Relaxed crystal structures

Pm3Zn2 (P4/mmm), relaxed in r2SCAN:
{"group": "P4/mmm", "cell": {"a": 3.653, "c": 19.711}, "sites": [["Pm", "1a", 0, 0, 0], ["Pm", "1d", 0.5, 0.5, 0.5], ["Pm", "2g", 0, 0, 0.1826], ["Pm", "2g", 0, 0, 0.3657], ["Zn", "2h", 0.5, 0.5, 0.0921], ["Zn", "2h", 0.5, 0.5, 0.2765]]}

Rb2Zn3Te4 (Ibam), relaxed in r2SCAN:
{"group": "Ibam", "cell": {"a": 6.385, "b": 12.576, "c": 15.008}, "sites": [["Rb", "8j", 0.2318, 0.3761, 0], ["Zn", "4a", 0, 0, 0.25], ["Zn", "8g", 0, 0.2691, 0.25], ["Te", "16k", 0.2267, 0.1304, 0.1474]]}

Cs4MgZn5Te8 (I222), relaxed in r2SCAN:
{"group": "I222", "cell": {"a": 6.466, "b": 12.861, "c": 15.486}, "sites": [["Cs", "8k", 0.2316, 0.378, 0.75], ["Mg", "2a", 0, 0, 0], ["Zn", "2c", 0, 0, 0.5], ["Zn", "4g", 0, 0.2702, 0], ["Zn", "4h", 0.5, 0.237, 0], ["Te", "8k", 0.2306, 0.1377, 0.8996], ["Te", "8k", 0.2278, 0.129, 0.5978]]}

Cs4MgZn5Te8 (C2), relaxed in r2SCAN:
{"group": "I2", "cell": {"a": 6.486, "b": 12.755, "c": 15.495, "beta": 90.01}, "sites": [["Cs", "4c", 0.2279, 0.378, 0.7471], ["Cs", "4c", 0.2334, 0.6229, 0.2476], ["Mg", "2a", 0, 0.2682, 0], ["Zn", "2a", 0, 0.0024, 0], ["Zn", "2a", 0, 0.7334, 0], ["Zn", "2b", 0.5, 0.5022, 0], ["Zn", "2b", 0.5, 0.2314, 0], ["Zn", "2b", 0.5, 0.7715, 0], ["Te", "4c", 0.2344, 0.1273, 0.9003], ["Te", "4c", 0.2249, 0.8708, 0.0974], ["Te", "4c", 0.2878, 0.3706, 0.1016], ["Te", "4c", 0.2734, 0.6326, 0.9032]]}

Cs4MgZn5Te8 (P-42m), relaxed in r2SCAN:
{"group": "P-42m", "cell": {"a": 6.353, "c": 15.584}, "sites": [["Cs", "4n", 0.2491, 0.2491, 0.7481], ["Mg", "1a", 0, 0, 0], ["Zn", "2e", 0.5, 0, 0], ["Zn", "1b", 0.5, 0.5, 0.5], ["Zn", "2f", 0.5, 0, 0.5], ["Te", "4n", 0.2539, 0.2539, 0.0994], ["Te", "4n", 0.2541, 0.2541, 0.4029]]}

Cs8Mg3Zn9Te16 (P2), relaxed in r2SCAN:
{"group": "P2", "cell": {"a": 6.507, "b": 12.759, "c": 15.558, "beta": 90}, "sites": [["Cs", "2e", 0.2276, 0.379, 0.747], ["Cs", "2e", 0.2353, 0.6242, 0.2495], ["Cs", "2e", 0.7263, 0.8809, 0.2503], ["Cs", "2e", 0.7344, 0.1256, 0.7482], ["Mg", "1a", 0, 0.2716, 0], ["Mg", "1c", 0.5, 0.7711, 0], ["Mg", "1d", 0.5, 0.7697, 0.5], ["Zn", "1a", 0, 0.0057, 0], ["Zn", "1a", 0, 0.7356, 0], ["Zn", "1c", 0.5, 0.5053, 0], ["Zn", "1c", 0.5, 0.2354, 0], ["Zn", "1d", 0.5, 0.5038, 0.5], ["Zn", "1d", 0.5, 0.235, 0.5], ["Zn", "1b", 0, 0.0043, 0.5], ["Zn", "1b", 0, 0.7332, 0.5], ["Zn", "1b", 0, 0.2737, 0.5], ["Te", "2e", 0.2355, 0.1302, 0.9012], ["Te", "2e", 0.288, 0.3736, 0.1015], ["Te", "2e", 0.264, 0.6297, 0.9014], ["Te", "2e", 0.2124, 0.8739, 0.1012], ["Te", "2e", 0.7346, 0.6288, 0.4009], ["Te", "2e", 0.7245, 0.3723, 0.597], ["Te", "2e", 0.7877, 0.8724, 0.6008], ["Te", "2e", 0.7739, 0.1347, 0.4037]]}

Cs4Zn5BeTe8 (I222), relaxed in r2SCAN:
{"group": "I222", "cell": {"a": 6.434, "b": 12.578, "c": 15.341}, "sites": [["Cs", "8k", 0.2267, 0.3762, 0.7545], ["Be", "2a", 0, 0, 0], ["Zn", "2c", 0, 0, 0.5], ["Zn", "4g", 0, 0.2646, 0], ["Zn", "4h", 0.5, 0.2205, 0], ["Te", "8k", 0.2162, 0.1197, 0.9053], ["Te", "8k", 0.2218, 0.1351, 0.5975]]}

Cs4Mg2CdZn3Te8 (C2), relaxed in r2SCAN:
{"group": "I2", "cell": {"a": 6.609, "b": 12.804, "c": 15.646, "beta": 90.26}, "sites": [["Cs", "4c", 0.2316, 0.379, 0.7496], ["Cs", "4c", 0.2282, 0.6261, 0.2513], ["Mg", "2a", 0, 0.2697, 0], ["Mg", "2b", 0.5, 0.7727, 0], ["Cd", "2a", 0, 0.7282, 0], ["Zn", "2a", 0, 0.0056, 0], ["Zn", "2b", 0.5, 0.501, 0], ["Zn", "2b", 0.5, 0.2338, 0], ["Te", "4c", 0.234, 0.1301, 0.9021], ["Te", "4c", 0.2229, 0.8795, 0.1019], ["Te", "4c", 0.2867, 0.3719, 0.0998], ["Te", "4c", 0.2857, 0.6268, 0.8961]]}
